Relaxed structures: Fm-3m Ar(110) on P2/c GdTaO4(001)

3 cells of Ar(110) on 2 of GdTaO4(001), with [001] along [100]; the film is strained by −0.5% and −0.7% in the plane and +1.1% along its normal. The learned potential PET-MAD placed the film on the substrate, for up to three pairs of terminations. DFT then relaxed up to 6 Å on each side of the interface, with the rest of the substrate held and the rest of the film rigid, and the same atoms of each slab alone.

The interface (Ar30Gd14O56Ta14), relaxed in r2SCAN+rVV10:
114
Lattice="5.141 0 0 0 10.9234 0 0 0 51.2" pbc="T T F"
O 0.25 2.74 6.664
O 0.25 8.201 6.664
O 3.376 5.14 6.847
O 3.376 10.602 6.847
Ta 4.482 3.945 7.711
Ta 4.482 9.406 7.711
Gd 1.882 1.294 7.763
Gd 1.882 6.756 7.763
O 0.667 5.08 8.46
O 0.667 10.542 8.46
O 3.162 2.975 8.801
O 3.162 8.437 8.801
O 0.49 2.45 9.267
O 0.49 7.911 9.267
O 3.096 0.409 9.531
O 3.096 5.871 9.531
Gd 1.693 4.163 10.346
Gd 1.693 9.625 10.346
Ta 4.282 1.624 10.355
Ta 4.282 7.085 10.355
O 0.291 0.396 11.154
O 0.291 5.858 11.154
O 2.929 2.407 11.57
O 2.929 7.868 11.57
O 0.17 3.023 11.774
O 0.17 8.485 11.774
O 2.782 5.005 12.196
O 2.782 10.467 12.196
Gd 1.393 1.283 12.979
Ta 3.963 3.785 12.979
Gd 1.393 6.745 12.979
Ta 3.963 9.247 12.979
O 0.004 5.005 13.761
O 0.004 10.467 13.761
O 4.988 2.394 14.346
O 2.629 3.068 14.256
O 4.988 7.856 14.346
O 2.629 8.53 14.256
O 2.472 0.457 14.841
O 2.472 5.918 14.841
Ta 3.654 1.676 15.623
Gd 1.083 4.179 15.623
Ta 3.654 7.138 15.623
Gd 1.083 9.64 15.623
O 4.835 0.457 16.406
O 4.835 5.918 16.406
O 2.32 2.394 16.901
O 2.32 7.856 16.901
O 4.678 3.068 16.991
O 4.678 8.53 16.991
O 2.163 5.005 17.486
O 2.163 10.467 17.486
Gd 0.774 1.283 18.268
Ta 3.344 3.785 18.268
Gd 0.774 6.745 18.268
Ta 3.344 9.247 18.268
O 4.526 5.005 19.051
O 4.526 10.467 19.051
O 2.006 3.036 19.493
O 2.007 8.499 19.495
O 4.379 2.408 19.694
O 4.38 7.871 19.696
O 1.887 0.412 20.124
O 1.888 5.875 20.125
Ta 3.029 1.645 20.919
Gd 0.467 4.169 20.926
Ta 3.03 7.108 20.922
Gd 0.468 9.63 20.93
O 4.188 0.417 21.765
O 4.189 5.879 21.766
O 1.693 2.47 22.029
O 1.693 7.93 22.034
O 4.155 2.982 22.454
O 4.155 8.443 22.461
O 1.484 5.086 22.84
O 1.489 10.554 22.843
Ta 2.819 3.932 23.546
Gd 0.265 1.305 23.584
Gd 0.273 6.759 23.585
Ta 2.824 9.402 23.552
O 3.922 5.101 24.439
O 3.936 10.567 24.443
O 1.979 2.725 24.631
O 1.972 8.207 24.638
Ar 4.703 2.185 26.636
Ar 1.085 5.714 26.567
Ar 4.952 9.051 27.236
Ar 2.323 0.306 28.58
Ar 2.608 3.876 29.175
Ar 2.521 7.556 29.287
Ar 5.137 2.033 30.965
Ar 5.116 9.389 31.032
Ar 5.138 5.698 31.061
Ar 2.564 0.249 32.891
Ar 2.564 3.891 32.891
Ar 2.564 7.532 32.891
Ar 5.134 2.07 34.741
Ar 5.134 5.711 34.741
Ar 5.134 9.352 34.741
Ar 2.564 0.249 36.591
Ar 2.564 3.891 36.591
Ar 2.564 7.532 36.591
Ar 5.134 2.07 38.441
Ar 5.134 5.711 38.441
Ar 5.134 9.352 38.441
Ar 2.553 0.235 40.45
Ar 2.553 3.877 40.45
Ar 2.553 7.518 40.45
Ar 5.098 2.05 42.382
Ar 5.098 5.692 42.382
Ar 5.098 9.333 42.382
Ar 2.522 0.237 44.329
Ar 2.522 3.878 44.329
Ar 2.522 7.519 44.329

The strained slab of Fm-3m Ar(110) alone (Ar30), relaxed in r2SCAN+rVV10:
30
Lattice="5.141 0 0 0 10.9234 0 0 0 30.72" pbc="T T F"
Ar 5.108 2.082 6.72
Ar 5.117 5.716 6.722
Ar 5.121 9.361 6.73
Ar 2.557 0.244 8.652
Ar 2.554 3.887 8.654
Ar 2.554 7.529 8.656
Ar 0.002 2.075 10.589
Ar 0.002 5.719 10.585
Ar 0.001 9.369 10.589
Ar 2.598 0.292 12.562
Ar 2.598 3.933 12.562
Ar 2.598 7.574 12.562
Ar 0.028 2.112 14.412
Ar 0.028 5.753 14.412
Ar 0.028 9.395 14.412
Ar 2.598 0.292 16.262
Ar 2.598 3.933 16.262
Ar 2.598 7.574 16.262
Ar 0.028 2.112 18.112
Ar 0.028 5.753 18.112
Ar 0.028 9.395 18.112
Ar 2.587 0.278 20.121
Ar 2.587 3.919 20.121
Ar 2.587 7.56 20.121
Ar 5.132 2.093 22.053
Ar 5.132 5.734 22.053
Ar 5.132 9.375 22.053
Ar 2.557 0.279 24
Ar 2.557 3.92 24
Ar 2.557 7.561 24
